Relaxed structures from a DFT study of Fe on Al's site in In3AlAs4 (P-43m)

They can include metastable forms and reference structures, such as a clean host or a free molecule. Learned potentials proposed many of the starting structures, and made any amorphous part.

A periodic cell (Al5As24FeIn18, charge -1, net moment 4 μB), relaxed in HSE06:
48
Lattice="-5.9727 -5.9727 5.9727 -5.9727 5.9727 5.9727 -5.9727 0 -11.9455" pbc="T T T"
As -7.393 1.424 -7.426
Al -5.966 0.007 -5.989
In -8.963 2.978 -6.016
In -8.966 -2.985 -5.947
As -10.517 -4.53 -4.545
As -7.393 -1.414 -4.544
As -10.514 1.441 -4.54
As -4.543 1.438 -4.545
In -11.916 -2.981 -2.995
In -5.971 -2.971 -2.982
In -8.963 0.006 -2.991
In -2.975 0.028 -2.977
In -11.984 2.981 -2.989
As -10.518 -1.411 -1.418
As -4.527 -1.432 -1.428
As -13.394 1.423 -1.422
As -7.404 1.44 -1.438
As -10.514 4.538 -1.446
In -8.96 -2.978 -0.003
Al -11.96 0.009 0.012
Al -5.962 0.01 -0.011
In -8.96 2.996 -0.002
As -13.394 -1.434 1.428
As -7.403 -1.413 1.416
As -10.515 1.44 1.435
As -4.525 1.425 1.42
As -7.406 4.537 1.444
In -11.948 -2.972 2.979
In -6.002 -2.981 2.992
In -14.944 0.029 2.974
In -8.957 0.006 2.988
In -2.976 -0.038 2.973
In -5.933 2.983 2.987
As -7.401 -4.53 4.541
As -10.527 -1.413 4.542
As -4.546 -1.431 4.545
As -13.376 1.439 4.542
As -7.404 1.44 4.537
As -4.553 4.535 4.552
In -8.953 -2.986 5.941
Fe -5.977 -5.965 5.975
Al -11.957 0.006 5.988
Al -5.975 0.004 5.973
In -8.959 2.976 6.01
As -7.403 -1.433 7.4
As -10.527 1.423 7.423
As -7.398 4.53 7.394
In -8.972 -0.038 8.97

A periodic cell (Al5As24FeIn18, charge +3, net moment 2 μB), relaxed in HSE06:
48
Lattice="-5.9727 -5.9727 5.9727 -5.9727 5.9727 5.9727 -5.9727 0 -11.9455" pbc="T T T"
As -7.407 1.437 -7.407
In -8.936 -2.985 -5.991
Al -5.986 0.004 -5.963
In -8.958 2.995 -5.947
As -10.53 -4.588 -4.564
As -7.409 -1.428 -4.536
As -10.509 1.439 -4.542
As -4.554 1.445 -4.55
In -11.96 -2.986 -2.982
In -8.947 0 -2.973
In -3.032 -0.018 -3.01
In -11.896 2.999 -2.979
In -5.973 2.98 -2.98
As -10.502 -1.438 -1.437
As -4.561 -1.417 -1.423
As -13.376 1.434 -1.445
As -7.398 1.437 -1.424
As -10.512 4.575 -1.423
In -8.96 -3.001 -0.005
Al -11.932 0.002 -0.017
Al -5.99 0.003 0.017
Fe -0.009 0.005 0.007
In -8.959 2.976 -0.004
As -13.36 -1.418 1.421
As -7.416 -1.441 1.434
As -1.422 -1.39 1.417
As -10.515 1.435 1.422
As -4.545 1.436 1.444
As -7.406 4.577 1.424
In -5.961 -2.988 2.978
In -14.89 -0.021 3.005
In -8.969 -0.003 2.968
In -3.011 0.021 3.01
In -11.941 2.979 2.975
In -6.019 2.998 2.973
As -10.509 -1.426 4.532
As -13.365 1.445 4.542
As -7.407 1.438 4.54
As -7.393 -4.588 4.563
As -4.556 -1.45 4.556
In -8.96 2.994 5.939
In -8.983 -2.986 5.984
Al -11.934 0.003 5.957
Al -5.973 0.015 5.974
As -7.394 -1.447 7.388
As -10.514 1.434 7.408
In -8.937 0.018 8.933
As -10.543 -1.376 10.544

A periodic cell (Al5As24FeIn18, charge -3, net moment 2 μB), relaxed in HSE06:
48
Lattice="-5.9727 -5.9727 5.9727 -5.9727 5.9727 5.9727 -5.9727 0 -11.9455" pbc="T T T"
As -7.389 1.418 -7.439
In -8.973 2.979 -6.06
Al -11.946 -0.005 -5.969
Al -5.956 0.01 -5.992
In -8.999 -3.008 -5.913
As -10.532 -4.6 -4.567
As -7.396 -1.403 -4.558
As -4.538 1.458 -4.558
As -10.519 1.456 -4.544
In -11.877 -3.018 -3.027
In -5.966 -2.931 -2.982
In -14.927 -0.045 -2.969
In -8.98 -0.007 -2.994
In -2.981 0.048 -2.974
In -12.027 2.996 -3.005
As -10.517 4.535 -1.454
As -16.498 -1.404 -1.417
As -10.549 -1.402 -1.413
As -4.516 -1.432 -1.413
As -13.388 1.436 -1.4
As -7.409 1.437 -1.45
In -8.954 -2.921 -0.006
Al -11.963 0.007 0.029
Al -5.966 0.008 -0.028
In -8.961 3.01 -0.002
As -13.403 -1.441 1.415
As -7.376 -1.402 1.421
As -1.427 -1.405 1.414
As -10.515 1.443 1.446
As -4.536 1.433 1.401
As -7.409 4.535 1.455
In -6.033 -3.022 3.018
In -11.951 -2.942 2.982
In -14.936 0.034 2.974
In -8.945 0.005 2.99
In -2.99 -0.04 2.964
In -5.896 2.992 3.002
As -4.555 -1.449 4.55
As -13.376 1.454 4.548
As -7.399 1.451 4.546
As -7.378 -4.593 4.567
As -10.525 -1.402 4.554
In -8.924 -3.012 5.906
Al -11.967 0.01 5.991
Fe -5.974 5.951 5.973
In -8.947 2.972 6.052
As -7.39 -1.455 7.391
As -10.529 1.414 7.433

A periodic cell (Al5As24FeIn18, charge -2, net moment 3 μB), relaxed in HSE06:
48
Lattice="-5.9727 -5.9727 5.9727 -5.9727 5.9727 5.9727 -5.9727 0 -11.9455" pbc="T T T"
As -7.396 1.422 -7.434
Al -5.968 0.007 -6
In -8.977 2.99 -6.048
In -8.989 -3.004 -5.924
As -10.551 -4.574 -4.576
As -4.546 1.437 -4.552
As -7.394 -1.414 -4.548
As -10.519 1.451 -4.543
In -11.895 -3.001 -3.015
In -5.971 -2.965 -2.975
In -14.95 -0.067 -2.965
In -8.97 0.01 -2.999
In -2.96 0.056 -2.968
In -12.018 2.994 -3.002
As -10.515 4.535 -1.453
As -10.525 -1.407 -1.419
As -4.516 -1.432 -1.43
As -13.399 1.422 -1.418
As -7.403 1.44 -1.44
In -8.961 -2.969 -0.003
Al -11.969 0.009 0.016
Al -5.953 0.009 -0.015
In -8.961 3.001 -0.003
As -13.404 -1.434 1.43
As -7.397 -1.409 1.418
As -10.517 1.44 1.439
As -4.52 1.422 1.417
As -7.406 4.533 1.45
In -11.948 -2.966 2.973
In -6.022 -3 3.012
In -2.97 -0.068 2.963
In -8.949 0.01 2.996
In -14.959 0.057 2.964
In -5.9 2.995 3
As -10.526 -1.412 4.546
As -7.4 1.451 4.542
As -7.368 -4.574 4.572
As -4.551 -1.434 4.55
As -13.374 1.437 4.55
As -4.579 4.574 4.578
In -8.931 -3.005 5.918
Fe -5.974 -5.968 5.971
Al -11.955 0.007 5.999
Al -5.976 0.002 5.974
In -8.944 2.989 6.044
As -7.398 -1.438 7.395
As -10.524 1.422 7.43
As -7.37 4.57 7.367

A periodic cell (Al5As24FeIn18, charge +2, net moment 3 μB), relaxed in HSE06:
48
Lattice="-5.9727 -5.9727 5.9727 -5.9727 5.9727 5.9727 -5.9727 0 -11.9455" pbc="T T T"
As -7.421 1.438 -7.402
In -8.945 -3.004 -5.996
Al -5.993 0.009 -5.967
In -8.955 2.998 -5.962
As -10.546 -4.585 -4.565
As -10.515 1.446 -4.552
As -7.421 -1.436 -4.545
As -4.553 1.444 -4.546
In -11.963 -3.007 -2.989
In -5.968 -2.98 -2.995
In -8.952 0.004 -2.981
In -3.024 -0.021 -3.01
In -11.903 3.002 -2.987
As -13.38 1.438 -1.462
As -16.506 -1.365 -1.409
As -10.515 -1.437 -1.448
As -4.56 -1.417 -1.419
As -7.397 1.433 -1.429
As -10.516 4.57 -1.423
In -8.965 -2.986 -0.004
Al -11.936 0.015 -0.023
Al -5.984 0.009 0.024
In -8.954 2.983 -0.004
As -13.364 -1.413 1.413
As -7.411 -1.444 1.448
As -1.425 -1.363 1.422
As -10.515 1.436 1.424
As -7.395 4.573 1.425
As -4.55 1.437 1.457
In -11.948 -2.977 2.989
In -5.959 -3.008 2.986
In -14.895 -0.02 3.002
In -8.967 0.004 2.979
In -3.015 0.003 3.015
In -5.998 3.001 2.978
As -10.503 -1.431 4.545
As -13.37 1.448 4.542
As -7.398 1.448 4.547
As -7.392 -4.587 4.579
As -4.56 -1.45 4.558
In -8.956 3.001 5.946
In -8.977 -3.005 5.988
Al -11.929 0.015 5.961
Al -5.976 0.006 5.975
Fe -5.975 5.957 5.972
As -7.392 -1.448 7.387
As -10.498 1.438 7.41
In -8.929 -0.012 8.924

A periodic cell (Al5As24FeIn18, charge +1, net moment 4 μB), relaxed in DD-RSH-CAM:
48
Lattice="-5.9727 -5.9727 5.9727 -5.9727 5.9727 5.9727 -5.9727 0 -11.9455" pbc="T T T"
As -7.4 1.429 -7.409
In -8.952 -2.99 -5.977
Al -5.978 0.006 -5.978
In -8.959 2.975 -5.984
As -4.551 1.442 -4.552
As -10.506 -4.528 -4.531
As -7.397 -1.417 -4.547
As -10.517 1.436 -4.548
In -11.946 -2.984 -2.984
In -5.967 -2.983 -2.987
In -8.958 0.001 -2.989
In -3.005 -0.008 -3.003
In -11.944 2.978 -2.983
As -10.518 -1.413 -1.426
As -4.544 -1.417 -1.422
As -13.378 1.429 -1.432
As -7.398 1.435 -1.432
As -10.518 4.555 -1.428
In -8.96 -2.983 -0.003
Al -11.949 0.009 -0.003
Al -5.975 0.008 0.002
Fe -0.005 0.002 0.003
In -8.96 2.979 -0.003
As -13.377 -1.419 1.42
As -7.404 -1.414 1.426
As -1.438 -1.426 1.439
As -10.52 1.434 1.429
As -4.543 1.429 1.428
As -7.4 4.553 1.427
In -11.95 -2.983 2.983
In -5.974 -2.984 2.979
In -14.916 -0.008 2.999
In -8.963 0 2.988
In -2.999 -0.006 2.996
In -5.972 2.978 2.98
As -7.413 -4.53 4.529
As -10.525 -1.416 4.547
As -4.549 -1.426 4.55
As -13.368 1.441 4.549
As -7.4 1.437 4.543
In -8.967 -2.991 5.97
Al -11.943 0.007 5.98
Al -5.974 0.001 5.971
In -8.96 2.975 5.977
As -7.399 -1.426 7.392
As -10.518 1.429 7.409
In -8.948 -0.009 8.948
As -10.515 -1.42 10.511

A periodic cell (Al5As24FeIn18, net moment 5 μB), relaxed in DD-RSH-CAM:
48
Lattice="-5.9727 -5.9727 5.9727 -5.9727 5.9727 5.9727 -5.9727 0 -11.9455" pbc="T T T"
As -7.399 1.43 -7.409
In -8.953 -2.981 -5.971
Al -5.973 0.005 -5.975
In -8.957 2.981 -5.98
As -10.511 -4.535 -4.537
As -7.397 -1.423 -4.543
As -10.515 1.432 -4.542
As -4.548 1.437 -4.547
In -11.941 -2.976 -2.983
In -5.969 -2.98 -2.985
In -8.957 0.001 -2.987
In -2.995 0.004 -2.993
In -11.945 2.985 -2.982
As -10.515 -1.42 -1.425
As -4.544 -1.424 -1.426
As -13.379 1.428 -1.431
As -7.402 1.435 -1.433
As -10.516 4.55 -1.43
In -8.96 -2.985 -0.003
Al -11.948 0.007 0.002
Al -5.974 0.007 -0.001
In -8.96 2.988 -0.003
As -13.377 -1.426 1.424
As -7.405 -1.422 1.423
As -1.434 -1.432 1.432
As -10.516 1.435 1.43
As -4.54 1.429 1.428
As -7.405 4.547 1.428
In -11.949 -2.98 2.982
In -5.977 -2.977 2.981
In -14.925 0.004 2.989
In -8.962 0.001 2.983
In -2.993 -0.006 2.992
In -5.973 2.985 2.979
As -7.408 -4.536 4.535
As -10.524 -1.421 4.541
As -4.549 -1.43 4.55
As -13.371 1.436 4.543
As -7.404 1.431 4.538
Fe -5.976 -5.969 5.974
In -8.967 -2.981 5.965
Al -11.949 0.005 5.976
Al -5.975 0.008 5.973
In -8.964 2.98 5.973
As -7.4 -1.43 7.395
As -10.521 1.429 7.408
In -8.955 -0.006 8.95
As -10.517 -1.429 10.514

A periodic cell (Al5As24FeIn18, charge -1, net moment 4 μB), relaxed in DD-RSH-CAM:
48
Lattice="-5.9727 -5.9727 5.9727 -5.9727 5.9727 5.9727 -5.9727 0 -11.9455" pbc="T T T"
As -7.386 1.411 -7.43
Al -5.96 0.008 -5.993
In -8.951 2.964 -6.015
In -8.955 -2.973 -5.948
As -4.547 1.438 -4.557
As -10.487 -4.496 -4.512
As -7.381 -1.404 -4.549
As -10.518 1.438 -4.544
In -11.919 -2.968 -2.984
In -5.973 -2.971 -2.979
In -14.934 -0.04 -2.978
In -8.964 0.006 -2.994
In -2.982 0.029 -2.988
In -11.983 2.968 -2.975
As -10.524 -1.398 -1.41
As -4.525 -1.431 -1.43
As -13.39 1.413 -1.407
As -7.399 1.44 -1.442
As -10.515 4.537 -1.442
In -8.96 -2.971 -0.003
Al -11.96 0.009 0.025
Al -5.962 0.009 -0.024
In -8.96 2.992 -0.003
As -13.395 -1.433 1.428
As -7.398 -1.399 1.408
As -10.52 1.441 1.439
As -4.529 1.414 1.405
As -7.406 4.535 1.44
In -11.946 -2.971 2.976
In -5.999 -2.968 2.98
In -14.937 0.029 2.985
In -8.956 0.006 2.991
In -2.987 -0.04 2.976
In -5.935 2.969 2.973
As -7.431 -4.497 4.508
As -10.539 -1.403 4.548
As -7.401 1.438 4.541
As -4.524 4.499 4.523
As -4.552 -1.426 4.552
As -13.373 1.437 4.555
In -8.964 -2.973 5.942
Fe -5.977 -5.964 5.975
Al -11.963 0.007 5.993
Al -5.975 0.005 5.973
In -8.971 2.963 6.009
As -7.396 -1.427 7.392
As -10.534 1.411 7.427
As -7.427 4.494 7.424

A periodic cell (Al5As24FeIn18, charge +3, net moment 2 μB), relaxed in DD-RSH-CAM:
48
Lattice="-5.9727 -5.9727 5.9727 -5.9727 5.9727 5.9727 -5.9727 0 -11.9455" pbc="T T T"
As -7.401 1.424 -7.405
In -8.931 -2.986 -5.981
Al -11.945 0.019 -5.971
Al -5.98 0.003 -5.963
In -8.954 2.99 -5.959
As -4.561 1.444 -4.555
As -10.505 -4.553 -4.536
As -7.399 -1.418 -4.538
As -10.513 1.438 -4.544
In -11.948 -2.984 -2.973
In -8.95 0.002 -2.977
In -3.027 -0.007 -3.009
In -11.91 2.992 -2.972
In -5.975 2.98 -2.983
As -10.505 -1.424 -1.424
As -4.559 -1.414 -1.423
As -13.369 1.42 -1.433
As -7.396 1.439 -1.423
As -10.514 4.578 -1.422
In -8.961 -3.005 -0.005
Al -11.93 0.002 -0.002
Al -5.99 0.002 0.005
In -8.958 2.977 -0.004
As -13.362 -1.414 1.42
As -7.414 -1.428 1.422
As -1.443 -1.422 1.443
As -10.515 1.438 1.422
As -4.551 1.423 1.432
As -7.404 4.58 1.423
In -5.974 -2.987 2.972
In -14.896 -0.009 3.004
In -8.965 -0.001 2.972
In -3.015 0.007 3.008
In -11.939 2.977 2.978
In -6.003 2.993 2.964
As -7.42 -4.553 4.536
As -10.52 -1.413 4.535
As -13.36 1.445 4.547
As -7.402 1.438 4.542
As -4.565 -1.449 4.563
Fe -5.982 -5.963 5.977
In -8.99 -2.984 5.973
Al -11.942 0.003 5.956
In -8.963 2.986 5.951
As -7.385 -1.446 7.38
As -10.522 1.422 7.405
In -8.935 0.004 8.935
As -10.52 -1.411 10.516

A periodic cell (Al5As24FeIn18, charge -3, net moment 2 μB), relaxed in DD-RSH-CAM:
48
Lattice="-5.9727 -5.9727 5.9727 -5.9727 5.9727 5.9727 -5.9727 0 -11.9455" pbc="T T T"
As -10.539 -1.443 -7.376
As -7.395 1.41 -7.439
Al -5.965 0.011 -6.002
In -8.952 2.965 -6.021
In -8.953 -2.981 -5.942
As -7.382 -1.395 -4.557
As -4.561 1.44 -4.572
As -10.468 -4.504 -4.496
As -10.523 1.443 -4.547
In -11.91 -2.977 -2.983
In -5.982 -2.959 -2.981
In -14.915 -0.053 -2.989
In -8.969 0.006 -2.996
In -3.002 0.028 -3.009
In -11.985 2.97 -2.974
As -10.527 -1.395 -1.401
As -4.528 -1.429 -1.428
As -13.385 1.405 -1.402
As -7.401 1.445 -1.446
As -10.52 4.542 -1.44
In -8.958 -2.964 -0.001
Al -11.957 0.003 0.037
Al -5.969 0.007 -0.034
In -8.961 2.999 -0.005
As -13.396 -1.435 1.428
As -7.396 -1.394 1.404
As -10.52 1.447 1.443
As -4.531 1.407 1.4
As -7.403 4.537 1.44
In -11.936 -2.962 2.978
In -6.001 -2.974 2.976
In -3.004 -0.055 2.984
In -14.915 0.027 3.007
In -8.955 0.008 2.993
In -5.933 2.969 2.972
As -7.447 -4.499 4.49
As -7.397 1.441 4.546
As -4.52 4.506 4.515
As -10.541 -1.395 4.557
As -13.357 1.441 4.571
In -8.964 -2.979 5.935
Fe -5.977 -5.948 5.973
Al -11.958 0.008 6.003
Al -5.974 0.007 5.973
In -8.971 2.963 6.012
As -7.378 -1.444 7.376
As -10.525 1.407 7.435
As -7.433 4.499 7.429

A periodic cell (Al5As24FeIn18, charge -2, net moment 3 μB), relaxed in DD-RSH-CAM:
48
Lattice="-5.9727 -5.9727 5.9727 -5.9727 5.9727 5.9727 -5.9727 0 -11.9455" pbc="T T T"
As -10.537 -1.434 -7.376
As -7.388 1.399 -7.445
Al -5.962 0.015 -6.011
In -8.943 2.962 -6.031
In -8.953 -2.972 -5.93
As -10.526 1.449 -4.553
As -4.557 1.437 -4.573
As -10.477 -4.497 -4.5
As -7.375 -1.386 -4.55
In -11.908 -2.969 -2.981
In -5.982 -2.974 -2.977
In -14.924 -0.07 -2.978
In -8.975 0.02 -3.004
In -2.985 0.038 -2.997
In -11.992 2.969 -2.971
As -10.526 -1.384 -1.401
As -4.524 -1.436 -1.433
As -13.395 1.407 -1.4
As -7.398 1.438 -1.447
As -10.512 4.534 -1.441
In -8.962 -2.967 -0.001
Al -11.97 0.012 0.034
Al -5.954 0.013 -0.032
In -8.961 2.98 -0.002
As -13.398 -1.438 1.433
As -7.397 -1.384 1.399
As -10.524 1.439 1.445
As -4.523 1.408 1.397
As -7.408 4.53 1.439
In -11.939 -2.974 2.975
In -6.005 -2.962 2.975
In -2.998 -0.072 2.974
In -14.933 0.041 2.993
In -8.947 0.019 3.001
In -5.924 2.97 2.969
As -7.44 -4.493 4.491
As -10.545 -1.387 4.549
As -7.393 1.447 4.549
As -4.519 4.496 4.517
As -13.364 1.438 4.575
In -8.964 -2.97 5.925
Fe -5.977 -5.961 5.97
Al -11.959 0.013 6.01
Al -5.976 -0.001 5.974
In -8.976 2.962 6.026
As -7.384 -1.436 7.379
As -10.531 1.399 7.44
As -7.431 4.491 7.43

A periodic cell (Al5As24FeIn18, charge +2, net moment 3 μB), relaxed in DD-RSH-CAM:
48
Lattice="-5.9727 -5.9727 5.9727 -5.9727 5.9727 5.9727 -5.9727 0 -11.9455" pbc="T T T"
As -7.42 -1.42 -10.494
As -7.41 1.425 -7.402
In -8.936 -2.992 -5.98
Al -5.981 0.007 -5.976
In -8.948 2.98 -5.97
As -4.561 1.445 -4.558
As -10.516 -4.544 -4.528
As -7.404 -1.418 -4.547
As -10.518 1.439 -4.545
In -11.95 -2.995 -2.981
In -8.953 0 -2.981
In -3.02 -0.004 -3.018
In -11.917 2.986 -2.975
As -16.487 -1.416 -1.43
As -10.522 -1.42 -1.431
As -4.549 -1.416 -1.424
As -13.382 1.422 -1.434
As -7.395 1.436 -1.432
As -10.513 4.569 -1.426
In -8.965 -2.985 -0.003
Al -11.934 0.01 -0.001
Al -5.98 0.006 0.001
In -8.951 2.983 -0.005
As -13.372 -1.412 1.417
As -7.408 -1.42 1.427
As -10.514 1.441 1.425
As -4.554 1.42 1.437
As -7.394 4.57 1.429
In -11.947 -2.977 2.986
In -5.979 -2.993 2.972
In -14.894 -0.002 3.002
In -8.965 0.001 2.981
In -3.009 -0.002 3.005
In -11.941 2.991 2.978
In -5.981 2.986 2.968
As -7.427 -4.547 4.543
As -7.399 1.442 4.546
As -10.518 -1.414 4.551
As -4.568 -1.447 4.562
As -13.362 1.451 4.552
In -8.982 -2.998 5.974
Al -11.941 0.013 5.966
Al -5.975 0.008 5.975
In -8.962 2.984 5.954
Fe -5.974 5.969 5.97
As -7.391 -1.442 7.383
As -10.516 1.426 7.419
In -8.928 -0.017 8.929
